Relaxed structures from a DFT study of an adatom of Si on free-standing monolayer 2H-WS2

They can include metastable forms and reference structures, such as a clean host or a free molecule. Learned potentials proposed many of the starting structures, and made any amorphous part.

A slab (S72SiW36), relaxed in HSE06:
109
Lattice="18.9535 0 0 -9.4768 16.4142 0 0 0 19" pbc="T T F"
S 9.477 12.754 7.043
S 0 1.821 7.074
S 3.161 1.814 7.093
S 6.316 1.82 7.096
S 9.477 1.821 7.093
S 12.637 1.82 7.096
S 15.793 1.814 7.093
S -1.582 4.561 7.074
S 1.582 4.561 7.074
S 4.739 4.553 7.082
S 7.897 4.553 7.082
S 11.057 4.553 7.082
S 14.215 4.553 7.082
S -3.158 7.297 7.075
S 0 7.302 7.073
S 3.158 7.297 7.075
S 6.316 7.291 7.073
S 9.477 7.288 7.071
S 12.638 7.291 7.073
S -4.734 10.034 7.076
S -1.579 10.04 7.082
S 1.579 10.04 7.082
S 4.734 10.034 7.076
S 7.894 10.027 7.067
S 11.06 10.027 7.067
S -6.312 12.77 7.081
S -3.164 12.779 7.095
S 0 12.776 7.093
S 3.165 12.779 7.095
S 6.313 12.77 7.081
S -7.902 15.508 7.118
S -4.748 15.514 7.106
S -1.582 15.506 7.099
S 1.582 15.506 7.099
S 4.748 15.514 7.106
S 7.902 15.508 7.118
W -1.576 2.741 8.638
W 1.577 2.741 8.638
W 7.897 2.736 8.649
W 11.057 2.736 8.649
W -3.159 5.474 8.634
W 0 5.477 8.63
W 3.16 5.474 8.634
W 6.318 5.471 8.637
W 9.477 5.47 8.636
W 12.636 5.471 8.636
W -4.738 8.208 8.632
W -1.579 8.211 8.634
W 1.58 8.211 8.634
W 4.739 8.208 8.632
W 7.898 8.203 8.627
W 11.056 8.203 8.627
W -3.161 10.945 8.642
W 0 10.947 8.644
W 3.161 10.945 8.642
W 6.319 10.939 8.631
W 9.477 10.943 8.623
W 12.635 10.939 8.631
W 7.933 13.643 8.626
W 11.02 13.643 8.626
W 0 0.03 8.667
W 3.156 0.015 8.668
W 6.316 0.002 8.66
W 9.477 0.002 8.656
W 12.638 0.002 8.66
W 15.798 0.015 8.668
W 4.736 2.738 8.651
W 14.217 2.738 8.65
W -4.747 13.688 8.655
W -1.581 13.681 8.654
W 1.581 13.681 8.654
W 4.748 13.688 8.655
S 3.153 1.841 10.215
S 6.318 1.831 10.212
S 9.477 1.829 10.21
S 12.636 1.831 10.212
S 15.801 1.841 10.215
S 0 1.859 10.201
S -1.578 4.57 10.192
S 1.578 4.57 10.192
S 4.737 4.569 10.198
S 7.898 4.566 10.199
S 11.056 4.566 10.199
S 14.217 4.569 10.198
S -3.159 7.298 10.191
S 0 7.299 10.19
S 3.16 7.298 10.191
S 6.32 7.298 10.189
S 9.477 7.297 10.188
S 12.634 7.298 10.189
S -4.742 10.029 10.193
S -1.581 10.03 10.198
S 1.581 10.03 10.198
S 4.743 10.029 10.193
S 7.901 10.026 10.184
S 11.053 10.026 10.184
S -6.336 12.755 10.192
S -3.166 12.765 10.206
S 0 12.764 10.21
S 3.166 12.765 10.206
S 6.336 12.755 10.192
S 9.477 12.758 10.21
S -4.738 15.506 10.222
S -1.578 15.503 10.215
S 1.579 15.503 10.215
S 4.738 15.506 10.222
S -7.933 15.462 10.265
S 7.933 15.462 10.265
Si 9.477 15.531 11.957

A slab (S72SiW36, charge -1, net moment 3 μB), relaxed in HSE06:
109
Lattice="18.9535 0 0 -9.4768 16.4142 0 0 0 19" pbc="T T F"
S 3.165 1.822 6.835
S 6.319 1.824 6.838
S 9.476 1.823 6.837
S 12.635 1.822 6.837
S 15.79 1.823 6.834
S -1.58 4.564 6.834
S 1.582 4.565 6.835
S 4.737 4.559 6.838
S 7.898 4.558 6.836
S 11.057 4.56 6.836
S 14.215 4.559 6.838
S -3.158 7.297 6.837
S 0 7.293 6.841
S 3.16 7.296 6.838
S 6.318 7.296 6.836
S 9.476 7.295 6.835
S 12.636 7.294 6.836
S -4.738 10.031 6.837
S -1.579 10.03 6.838
S 1.58 10.031 6.838
S 4.737 10.031 6.837
S 7.898 10.03 6.836
S 11.057 10.031 6.836
S -6.316 12.765 6.838
S -3.158 12.767 6.838
S 0 12.767 6.838
S 3.159 12.766 6.838
S 6.317 12.767 6.838
S 9.476 12.767 6.838
S -7.893 15.499 6.835
S -4.741 15.503 6.841
S -1.579 15.501 6.838
S 1.58 15.503 6.838
S 4.74 15.503 6.841
S 7.894 15.498 6.835
S -0.001 1.823 6.862
W 3.156 0.001 8.396
W 6.319 0 8.394
W 9.478 0 8.393
W 12.635 0 8.394
W 15.799 0.003 8.395
W 1.601 2.748 8.392
W 4.74 2.735 8.394
W 7.899 2.736 8.392
W 11.056 2.736 8.392
W 14.214 2.733 8.393
W 17.352 2.748 8.391
W -3.158 5.473 8.393
W -0.001 5.467 8.395
W 3.159 5.474 8.394
W 6.319 5.472 8.392
W 9.477 5.471 8.391
W 12.636 5.472 8.391
W -4.739 8.207 8.392
W -1.579 8.208 8.394
W 1.58 8.208 8.394
W 4.739 8.208 8.392
W 7.898 8.207 8.391
W 11.057 8.207 8.391
W -6.318 10.941 8.392
W -3.158 10.943 8.393
W 0 10.942 8.393
W 3.159 10.943 8.393
W 6.318 10.942 8.392
W 9.477 10.942 8.391
W -7.896 13.678 8.393
W -4.738 13.678 8.394
W -1.579 13.678 8.394
W 1.58 13.679 8.394
W 4.738 13.677 8.394
W 7.895 13.678 8.394
W 9.476 16.389 8.392
S -0.002 1.824 9.944
S 6.321 1.825 9.949
S 9.477 1.824 9.948
S 12.634 1.823 9.949
S 4.74 4.561 9.948
S 7.899 4.559 9.947
S 11.057 4.561 9.947
S 14.213 4.56 9.947
S -3.16 7.297 9.948
S -0.001 7.294 9.948
S 3.161 7.296 9.949
S 6.319 7.296 9.947
S 9.476 7.295 9.946
S 12.635 7.294 9.947
S -4.739 10.03 9.948
S -1.579 10.03 9.949
S 1.58 10.032 9.949
S 4.738 10.031 9.948
S 7.898 10.029 9.947
S 11.056 10.03 9.947
S -6.317 12.764 9.948
S -3.158 12.767 9.949
S 0 12.766 9.949
S 3.159 12.766 9.949
S 6.318 12.765 9.949
S 9.476 12.765 9.948
S -4.74 15.503 9.949
S -1.578 15.501 9.949
S 1.58 15.503 9.949
S 4.739 15.503 9.948
S 3.164 1.824 9.954
S 15.791 1.826 9.954
S -1.582 4.562 9.954
S 1.583 4.564 9.954
S -7.895 15.498 9.954
S 7.896 15.497 9.954
Si -0.01 1.826 12.166

A slab (S72SiW36, charge +2), relaxed in rev-vdW-DF2:
109
Lattice="19.0394 0 0 -9.5197 16.4886 0 0 0 19" pbc="T T F"
S 3.172 1.832 7.234
S 6.344 1.834 7.211
S 9.519 1.833 7.2
S 12.695 1.834 7.211
S 15.867 1.832 7.234
S -1.59 4.563 7.234
S 1.59 4.563 7.234
S 4.76 4.577 7.211
S 7.933 4.58 7.197
S 11.106 4.58 7.197
S 14.279 4.577 7.211
S -3.174 7.324 7.207
S 0 7.314 7.216
S 3.174 7.324 7.207
S 6.347 7.328 7.2
S 9.519 7.328 7.197
S 12.692 7.328 7.2
S -4.765 10.078 7.207
S -1.589 10.075 7.206
S 1.589 10.075 7.206
S 4.764 10.078 7.207
S 7.936 10.077 7.211
S 11.103 10.077 7.211
S -6.364 12.83 7.234
S -3.186 12.832 7.216
S 0 12.827 7.206
S 3.185 12.832 7.216
S 6.363 12.83 7.234
S 9.519 12.825 7.234
S -4.773 15.584 7.234
S -1.591 15.576 7.207
S 1.59 15.576 7.207
S 4.773 15.584 7.234
S 0 1.816 7.29
S -7.948 15.581 7.29
S 7.947 15.581 7.29
W 3.189 0.029 8.831
W 6.353 0.007 8.793
W 9.519 0.004 8.78
W 12.685 0.007 8.793
W 15.849 0.029 8.83
W 1.62 2.748 8.83
W 17.419 2.748 8.83
W 4.773 2.756 8.802
W 7.937 2.753 8.779
W 11.102 2.753 8.779
W 14.266 2.756 8.802
W 0 5.488 8.804
W 3.182 5.499 8.793
W 6.352 5.498 8.779
W 9.519 5.496 8.773
W 12.687 5.498 8.779
W 15.857 5.499 8.793
W -1.589 8.242 8.784
W 1.588 8.242 8.784
W 4.763 8.243 8.78
W 7.934 8.238 8.779
W 11.104 8.238 8.779
W 14.276 8.242 8.78
W -3.176 10.992 8.784
W 0 10.993 8.78
W 3.176 10.992 8.784
W 6.348 10.983 8.793
W 9.519 10.977 8.802
W 12.691 10.983 8.793
W -4.767 13.745 8.804
W -1.588 13.743 8.784
W 1.587 13.743 8.784
W 4.766 13.745 8.804
W 7.949 13.712 8.831
W 11.089 13.712 8.831
W 0 0 8.872
S 6.368 1.84 10.368
S 9.519 1.836 10.356
S 12.671 1.84 10.368
S 0 1.921 10.435
S 3.216 1.857 10.41
S 15.823 1.857 10.41
S -1.605 4.605 10.384
S 1.604 4.605 10.384
S 4.777 4.595 10.368
S 7.939 4.584 10.354
S 11.1 4.584 10.354
S 14.262 4.595 10.368
S -3.179 7.336 10.362
S 0 7.335 10.364
S 3.178 7.336 10.362
S 6.35 7.326 10.356
S 9.519 7.321 10.354
S 12.689 7.326 10.356
S -4.756 10.068 10.362
S -1.586 10.077 10.357
S 1.585 10.077 10.357
S 4.755 10.068 10.362
S 7.929 10.054 10.368
S 11.11 10.054 10.368
S -6.334 12.797 10.384
S -3.168 12.822 10.364
S 0 12.824 10.357
S 3.167 12.822 10.364
S 6.333 12.797 10.384
S 9.519 12.775 10.41
S -7.857 15.528 10.435
S 7.856 15.529 10.435
S -4.73 15.576 10.384
S -1.578 15.573 10.362
S 1.577 15.574 10.362
S 4.729 15.576 10.384
Si 19.037 -0.001 11.803

A slab (S72SiW36, charge +1, net moment 1 μB), relaxed in rev-vdW-DF2:
109
Lattice="19.0394 0 0 -9.5197 16.4886 0 0 0 19" pbc="T T F"
S 0 1.819 7.089
S 3.175 1.828 7.079
S 6.346 1.83 7.073
S 9.52 1.831 7.067
S 12.694 1.831 7.072
S 15.865 1.828 7.079
S -1.588 4.575 7.07
S 1.588 4.574 7.07
S 4.761 4.576 7.066
S 7.933 4.576 7.062
S 11.106 4.577 7.062
S 14.279 4.576 7.066
S -3.173 7.327 7.062
S 0 7.327 7.063
S 3.173 7.327 7.062
S 6.346 7.325 7.059
S 9.52 7.323 7.058
S 12.693 7.325 7.06
S -4.76 10.077 7.064
S -1.588 10.08 7.065
S 1.588 10.08 7.065
S 4.76 10.077 7.064
S 7.933 10.073 7.063
S 11.107 10.073 7.063
S -6.35 12.826 7.079
S -3.18 12.832 7.076
S 0 12.829 7.07
S 3.181 12.832 7.075
S 6.35 12.826 7.078
S 9.52 12.818 7.07
S -7.939 15.576 7.118
S -4.768 15.582 7.086
S -1.589 15.575 7.073
S 1.589 15.575 7.073
S 4.768 15.582 7.086
S 7.938 15.576 7.119
W 9.52 0.003 8.647
W 7.935 2.749 8.644
W 11.105 2.749 8.643
W 0 5.497 8.642
W 3.176 5.497 8.641
W 6.349 5.495 8.638
W 9.52 5.494 8.636
W 12.691 5.495 8.638
W 15.863 5.497 8.641
W -1.587 8.245 8.638
W 1.587 8.245 8.638
W 4.761 8.242 8.637
W 7.933 8.238 8.636
W 11.106 8.238 8.636
W 14.279 8.242 8.637
W -3.175 10.993 8.643
W 0 10.994 8.641
W 3.175 10.992 8.643
W 6.347 10.984 8.644
W 9.52 10.979 8.645
W 12.693 10.984 8.645
W -1.587 13.743 8.648
W 1.587 13.743 8.648
W 0 0.015 8.688
W 3.185 0.02 8.672
W 6.35 0.003 8.654
W 12.69 0.003 8.654
W 15.855 0.02 8.671
W 1.593 2.751 8.655
W 4.765 2.752 8.652
W 14.275 2.752 8.651
W 17.447 2.751 8.656
W -4.766 13.745 8.658
W 4.766 13.745 8.658
W 7.948 13.71 8.661
W 11.092 13.71 8.661
S 6.355 1.838 10.227
S 9.52 1.835 10.221
S 12.685 1.838 10.226
S 0 1.873 10.241
S 3.185 1.853 10.241
S 15.854 1.854 10.241
S -1.59 4.592 10.222
S 1.59 4.592 10.222
S 4.765 4.589 10.22
S 7.935 4.583 10.216
S 11.104 4.583 10.216
S 14.275 4.589 10.219
S -3.174 7.33 10.214
S 0 7.332 10.214
S 3.174 7.33 10.214
S 6.347 7.326 10.213
S 9.52 7.323 10.212
S 12.692 7.326 10.213
S -4.758 10.069 10.217
S -1.587 10.075 10.216
S 1.586 10.075 10.216
S 4.758 10.069 10.217
S 7.932 10.061 10.218
S 11.107 10.06 10.218
S -6.342 12.804 10.23
S -3.172 12.822 10.223
S 0 12.823 10.221
S 3.172 12.822 10.223
S 6.343 12.804 10.23
S 9.52 12.79 10.243
S -4.745 15.576 10.238
S -1.581 15.573 10.226
S 1.582 15.573 10.225
S 4.745 15.576 10.237
S -7.911 15.532 10.262
S 7.911 15.532 10.262
Si 9.517 15.831 11.942

A slab (S72SiW36, net moment 2 μB), relaxed in rev-vdW-DF2:
109
Lattice="19.0394 0 0 -9.5197 16.4886 0 0 0 19" pbc="T T F"
S 0 1.832 6.836
S 3.182 1.83 6.816
S 6.349 1.831 6.828
S 9.52 1.831 6.83
S 12.69 1.832 6.828
S 15.858 1.83 6.815
S -1.589 4.589 6.815
S 1.59 4.588 6.816
S 4.76 4.58 6.827
S 7.933 4.58 6.828
S 11.106 4.58 6.828
S 14.279 4.581 6.827
S -3.174 7.331 6.828
S 0 7.328 6.83
S 3.174 7.331 6.828
S 6.347 7.329 6.828
S 9.52 7.328 6.829
S 12.693 7.329 6.828
S -4.759 10.077 6.83
S -1.586 10.077 6.831
S 1.586 10.077 6.831
S 4.759 10.077 6.83
S 7.933 10.076 6.828
S 11.107 10.076 6.828
S -6.344 12.823 6.828
S -3.172 12.825 6.831
S 0 12.825 6.832
S 3.173 12.825 6.831
S 6.345 12.823 6.828
S 9.52 12.824 6.827
S -7.927 15.566 6.816
S -4.76 15.573 6.83
S -1.586 15.572 6.831
S 1.587 15.572 6.831
S 4.76 15.573 6.83
S 7.927 15.567 6.816
W 3.167 0.004 8.4
W 6.347 0.001 8.405
W 9.52 0 8.406
W 12.693 0.001 8.405
W 15.873 0.004 8.399
W 4.761 2.746 8.401
W 7.933 2.749 8.405
W 11.106 2.749 8.404
W 14.279 2.746 8.4
W 1.609 2.761 8.387
W 17.431 2.762 8.387
W -3.171 5.498 8.4
W 0 5.489 8.4
W 3.172 5.498 8.401
W 6.347 5.497 8.403
W 9.52 5.496 8.404
W 12.692 5.497 8.403
W -4.76 8.244 8.404
W -1.587 8.244 8.405
W 1.588 8.244 8.405
W 4.76 8.244 8.404
W 7.933 8.245 8.404
W 11.106 8.244 8.404
W -6.347 10.992 8.404
W -3.173 10.993 8.406
W 0 10.992 8.407
W 3.173 10.993 8.406
W 6.347 10.992 8.404
W 9.52 10.992 8.403
W -7.931 13.741 8.401
W -4.761 13.74 8.405
W -1.587 13.741 8.407
W 1.587 13.741 8.407
W 4.761 13.74 8.405
W 7.931 13.742 8.401
W 9.52 16.463 8.387
S 0 1.832 9.964
S 3.171 1.834 9.979
S 6.346 1.833 9.98
S 9.52 1.833 9.98
S 12.694 1.834 9.979
S 15.868 1.836 9.978
S -1.588 4.577 9.978
S 1.588 4.577 9.979
S 4.759 4.58 9.977
S 7.933 4.581 9.979
S 11.107 4.581 9.979
S 14.28 4.58 9.976
S -3.174 7.327 9.979
S 0 7.322 9.977
S 3.174 7.327 9.98
S 6.347 7.328 9.979
S 9.52 7.328 9.979
S 12.692 7.328 9.979
S -4.761 10.076 9.98
S -1.587 10.075 9.982
S 1.587 10.075 9.982
S 4.761 10.076 9.98
S 7.934 10.077 9.979
S 11.106 10.076 9.979
S -6.347 12.825 9.979
S -3.174 12.825 9.982
S 0 12.825 9.982
S 3.175 12.825 9.982
S 6.348 12.825 9.979
S 9.52 12.825 9.977
S -7.937 15.573 9.978
S -4.765 15.575 9.977
S -1.587 15.573 9.982
S 1.588 15.574 9.982
S 4.765 15.576 9.977
S 7.936 15.573 9.979
Si -0.002 1.83 12.185

A slab (S72SiW36, charge -1, net moment 1 μB), relaxed in rev-vdW-DF2:
109
Lattice="19.0394 0 0 -9.5197 16.4886 0 0 0 19" pbc="T T F"
S -0.002 1.841 6.842
S 15.864 1.847 6.827
S 6.343 12.814 6.835
S 9.531 12.815 6.826
S -7.927 15.567 6.842
S 4.749 15.575 6.836
S 3.167 1.829 6.864
S 6.347 1.83 6.862
S 9.52 1.832 6.861
S 12.697 1.833 6.858
S -1.586 4.578 6.866
S 1.585 4.584 6.86
S 4.758 4.581 6.862
S 7.934 4.581 6.862
S 11.107 4.581 6.862
S 14.281 4.582 6.862
S -3.172 7.328 6.868
S -0.001 7.329 6.866
S 3.172 7.329 6.865
S 6.347 7.329 6.861
S 9.521 7.328 6.862
S 12.693 7.328 6.868
S -4.759 10.077 6.868
S -1.587 10.076 6.869
S 1.584 10.076 6.864
S 4.757 10.075 6.858
S 7.935 10.079 6.858
S 11.109 10.076 6.862
S -6.348 12.826 6.866
S -3.173 12.823 6.866
S -0.001 12.823 6.864
S 3.178 12.827 6.864
S -4.758 15.57 6.86
S -1.587 15.571 6.865
S 1.584 15.571 6.858
S 7.936 15.575 6.86
W 0.021 0.013 8.421
W 6.345 -0.001 8.438
W 9.522 0 8.437
W 15.846 0.032 8.399
W 4.76 2.748 8.435
W 7.933 2.747 8.437
W 11.107 2.748 8.435
W 14.293 2.744 8.432
W 17.443 2.727 8.43
W 1.573 2.751 8.432
W -3.174 5.494 8.44
W 0.003 5.496 8.44
W 3.172 5.495 8.438
W 6.346 5.497 8.437
W 9.52 5.496 8.437
W 12.693 5.493 8.439
W -4.759 8.245 8.443
W -1.586 8.244 8.444
W 1.585 8.246 8.441
W 4.762 8.246 8.437
W 7.933 8.244 8.435
W 11.103 8.246 8.439
W -6.349 10.993 8.439
W -3.174 10.993 8.444
W 0.001 10.993 8.442
W 3.174 10.991 8.436
W 6.344 10.997 8.428
W 9.523 11.006 8.432
W -4.758 13.743 8.439
W -1.586 13.738 8.441
W 1.585 13.742 8.436
W 7.95 13.707 8.397
W 11.083 13.742 8.43
W 4.783 13.753 8.421
W -6.35 16.476 8.431
W 3.175 16.484 8.428
S -0.006 1.822 10.017
S 3.166 1.828 10.004
S 6.345 1.832 10.011
S 9.522 1.833 10.012
S 12.699 1.827 10.006
S 15.873 1.812 10.021
S -1.588 4.565 10.009
S 1.586 4.577 10.015
S 4.759 4.579 10.011
S 7.933 4.58 10.012
S 11.106 4.578 10.013
S 14.283 4.573 10.014
S -3.173 7.325 10.017
S 0 7.327 10.019
S 3.176 7.328 10.013
S 6.348 7.33 10.012
S 9.517 7.329 10.013
S 12.69 7.327 10.013
S -4.763 10.079 10.017
S -1.586 10.077 10.018
S 1.589 10.079 10.017
S 4.764 10.082 10.01
S 7.932 10.084 10.006
S 11.101 10.083 10.013
S -6.36 12.831 10.009
S -3.174 12.826 10.019
S 0.003 12.826 10.017
S 3.191 12.835 10
S 6.367 12.832 10.002
S 9.504 12.84 10.02
S -7.944 15.573 10.016
S -4.763 15.573 10.015
S -1.585 15.574 10.013
S 1.593 15.573 10.01
S 4.776 15.587 10.002
S 7.945 15.581 10.039
Si 8.081 15.666 12.174

A slab (S72SiW36, charge -2), relaxed in rev-vdW-DF2:
109
Lattice="19.0394 0 0 -9.5197 16.4886 0 0 0 19" pbc="T T F"
S 0.004 1.843 6.825
S 15.862 1.842 6.827
S 6.34 12.816 6.827
S 9.526 12.816 6.827
S -7.922 15.571 6.825
S 4.749 15.571 6.827
S 3.165 1.827 6.866
S 6.347 1.831 6.865
S 9.52 1.831 6.865
S 12.701 1.828 6.866
S -1.587 4.571 6.873
S 1.584 4.582 6.864
S 4.759 4.581 6.865
S 7.933 4.58 6.866
S 11.107 4.581 6.865
S 14.282 4.582 6.864
S -3.171 7.33 6.87
S -0.002 7.33 6.87
S 3.173 7.329 6.873
S 6.346 7.329 6.865
S 9.521 7.329 6.865
S 12.693 7.329 6.873
S -4.758 10.077 6.87
S -1.587 10.076 6.875
S 1.585 10.077 6.871
S 4.757 10.078 6.864
S 7.933 10.085 6.866
S 11.109 10.078 6.864
S -6.354 12.829 6.873
S -3.173 12.822 6.87
S 0 12.822 6.871
S 3.181 12.829 6.873
S -4.76 15.57 6.864
S -1.587 15.572 6.873
S 1.587 15.57 6.864
S 7.933 15.573 6.861
W 0.033 0.018 8.401
W 6.341 0.002 8.442
W 9.525 0.002 8.443
W 15.835 0.019 8.402
W 1.567 2.745 8.433
W 4.76 2.748 8.439
W 7.933 2.747 8.441
W 11.106 2.749 8.439
W 14.299 2.745 8.434
W 17.453 2.705 8.427
W 0.003 5.497 8.443
W 3.172 5.49 8.442
W 6.345 5.497 8.441
W 9.521 5.497 8.441
W 12.694 5.491 8.442
W 15.863 5.496 8.443
W -4.756 8.247 8.447
W -1.587 8.242 8.449
W 1.583 8.246 8.448
W 4.764 8.248 8.443
W 7.933 8.244 8.439
W 11.102 8.248 8.442
W -3.175 10.994 8.449
W 0.002 10.994 8.449
W 3.174 10.99 8.443
W 6.34 11.01 8.434
W 9.527 11.011 8.434
W 12.692 10.99 8.443
W -4.758 13.743 8.443
W -1.587 13.736 8.448
W 1.584 13.743 8.443
W 7.934 13.704 8.403
W 4.796 13.762 8.427
W 11.069 13.763 8.427
W -6.359 16.473 8.433
W 3.185 16.474 8.434
S -0.005 1.802 10.023
S 3.161 1.825 10.008
S 6.344 1.833 10.017
S 9.522 1.833 10.017
S 12.704 1.826 10.008
S 15.871 1.803 10.024
S -1.586 4.552 10.004
S 1.582 4.571 10.018
S 4.759 4.577 10.017
S 7.933 4.58 10.018
S 11.107 4.578 10.017
S 14.284 4.572 10.018
S -3.172 7.325 10.025
S -0.001 7.325 10.025
S 3.176 7.326 10.016
S 6.348 7.33 10.017
S 9.518 7.33 10.017
S 12.69 7.326 10.016
S -4.763 10.079 10.025
S -1.587 10.076 10.025
S 1.589 10.079 10.025
S 4.765 10.084 10.018
S 7.933 10.089 10.008
S 11.101 10.085 10.018
S -6.371 12.839 10.004
S -3.177 12.825 10.025
S 0.003 12.825 10.025
S 3.197 12.838 10.005
S 6.369 12.843 10.024
S 9.498 12.843 10.024
S -7.961 15.583 10.023
S -4.77 15.573 10.018
S -1.587 15.576 10.016
S 1.596 15.573 10.018
S 4.787 15.583 10.023
S 7.934 15.572 10.076
Si 7.934 15.572 12.175
